Relaxed surfaces of LaNi2Si2 (I4/mmm)

Miller indices refer to the conventional cell with roughly a = 4.1 Å, c = 9.7 Å. A slab's termination, or an adsorbate's site, needn't be the most stable one. Unless it was free, the lattice is the bulk crystal's, which may come from another functional.

A (103) slab (3 La, 6 Ni and 6 Si atoms), relaxed in RPBE:
15
Lattice="4.1524 0 0 -2.0762 7.9101 0 0 0 22.0391" pbc="T T F"
Ni 2.076 1.416 8.224
La 2.076 4.727 8.445
Si 0 7.059 8.37
Si 0 2.297 8.696
Ni 2.076 7.85 9.028
Ni 0.001 6.08 10.493
Si -0.001 3.78 10.763
La 2.076 1.371 11.02
Si 2.077 6.872 11.277
Ni 2.076 4.572 11.546
Ni 0 2.802 13.011
Si 0 0.445 13.343
La 0 5.925 13.594
Si 2.076 3.593 13.669
Ni 2.077 1.326 13.815

A (103) slab with H added as an adsorbate (1 H, 6 La, 12 Ni and 12 Si atoms), relaxed in RPBE with the first 16 atoms held:
31
Lattice="2.0762 7.9101 0 -8.3047 0 0 0 0 22.0391" pbc="T T F"
Ni -6.229 1.416 6.974
Ni -2.077 1.416 6.974
Si -4.153 7.059 7.12
Si 0 7.059 7.12
La -6.229 4.727 7.195
La -2.076 4.727 7.195
Si -4.153 2.297 7.446
Si 0 2.297 7.446
Ni -6.229 7.85 7.778
Ni -2.076 7.85 7.778
Ni -4.152 6.08 9.243
Ni 0.001 6.08 9.243
Si -4.153 3.78 9.513
Si -0.001 3.78 9.513
La -6.229 1.371 9.77
La -2.076 1.371 9.77
Si -6.229 6.862 10.03
Si -2.075 6.875 10.02
Ni -6.227 4.563 10.3
Ni -2.078 4.574 10.298
Ni -4.162 2.823 11.778
Ni 0.006 2.82 11.781
Si -4.155 0.451 12.07
Si 0.002 0.454 12.094
Si -6.23 3.613 12.412
Si -2.079 3.584 12.395
La 0.02 5.94 12.359
La -4.176 5.954 12.362
Ni -2.08 1.326 12.554
Ni -6.226 1.352 12.585
H -6.233 4.848 13.502

A (103) slab with H added as an adsorbate (1 H, 6 La, 12 Ni and 12 Si atoms), relaxed in RPBE with the first 16 atoms held:
31
Lattice="2.0762 7.9101 0 -8.3047 0 0 0 0 22.0391" pbc="T T F"
Ni -6.229 1.416 6.974
Ni -2.077 1.416 6.974
Si -4.153 7.059 7.12
Si 0 7.059 7.12
La -6.229 4.727 7.195
La -2.076 4.727 7.195
Si -4.153 2.297 7.446
Si 0 2.297 7.446
Ni -6.229 7.85 7.778
Ni -2.076 7.85 7.778
Ni -4.152 6.08 9.243
Ni 0.001 6.08 9.243
Si -4.153 3.78 9.513
Si -0.001 3.78 9.513
La -6.229 1.371 9.77
La -2.076 1.371 9.77
Si -6.228 6.853 9.998
Si -2.075 6.874 10.024
Ni -6.224 4.563 10.31
Ni -2.083 4.57 10.29
Ni -4.156 2.859 11.754
Ni 0.005 2.872 11.788
Si -4.152 0.486 12.081
Si 0.003 0.494 12.124
Si -2.083 3.644 12.427
La -4.161 5.98 12.353
La 0.006 5.973 12.363
Ni -6.221 1.38 12.519
Ni -2.082 1.376 12.512
Si -6.22 3.65 12.457
H -6.224 7.007 13.054

A (103) slab with N added as an adsorbate (6 La, 1 N, 12 Ni and 12 Si atoms), relaxed in RPBE with the first 16 atoms held:
31
Lattice="2.0762 7.9101 0 -8.3047 0 0 0 0 22.0391" pbc="T T F"
Ni -6.229 1.416 6.974
Ni -2.077 1.416 6.974
Si -4.153 7.059 7.12
Si 0 7.059 7.12
La -6.229 4.727 7.195
La -2.076 4.727 7.195
Si -4.153 2.297 7.446
Si 0 2.297 7.446
Ni -6.229 7.85 7.778
Ni -2.076 7.85 7.778
Ni -4.152 6.08 9.243
Ni 0.001 6.08 9.243
Si -4.153 3.78 9.513
Si -0.001 3.78 9.513
La -6.229 1.371 9.77
La -2.076 1.371 9.77
Si -6.232 6.881 10.01
Si -2.072 6.878 10.036
Ni -6.227 4.553 10.259
Ni -2.077 4.583 10.294
Ni -4.154 2.831 11.727
Ni -0.002 2.851 11.718
Si -0.011 0.516 12.028
Si -4.142 0.48 12.083
Si -2.084 3.587 12.361
Ni -6.23 1.338 12.548
Si -6.225 3.588 12.455
La 0.099 5.947 12.536
La -4.256 5.974 12.535
Ni -2.076 1.345 12.579
N -6.222 5.051 13.36

A (103) slab with N added as an adsorbate (6 La, 1 N, 12 Ni and 12 Si atoms), relaxed in RPBE with the first 16 atoms held:
31
Lattice="2.0762 7.9101 0 -8.3047 0 0 0 0 22.0391" pbc="T T F"
Ni -6.229 1.416 6.974
Ni -2.077 1.416 6.974
Si -4.153 7.059 7.12
Si 0 7.059 7.12
La -6.229 4.727 7.195
La -2.076 4.727 7.195
Si -4.153 2.297 7.446
Si 0 2.297 7.446
Ni -6.229 7.85 7.778
Ni -2.076 7.85 7.778
Ni -4.152 6.08 9.243
Ni 0.001 6.08 9.243
Si -4.153 3.78 9.513
Si -0.001 3.78 9.513
La -6.229 1.371 9.77
La -2.076 1.371 9.77
Si -6.231 6.886 9.96
Si -2.076 6.877 10.02
Ni -6.215 4.597 10.226
Ni -2.081 4.57 10.32
Ni -4.145 2.906 11.721
Ni -0.038 2.858 11.81
Si -4.16 0.513 12.052
Si -0.016 0.533 12.265
Si -6.246 3.634 12.296
Si -2.091 3.682 12.449
Ni -6.199 1.422 12.53
Ni -2.13 1.434 12.537
La -4.265 6.068 12.553
La 0.095 6.065 12.558
N -6.237 7.005 13.277
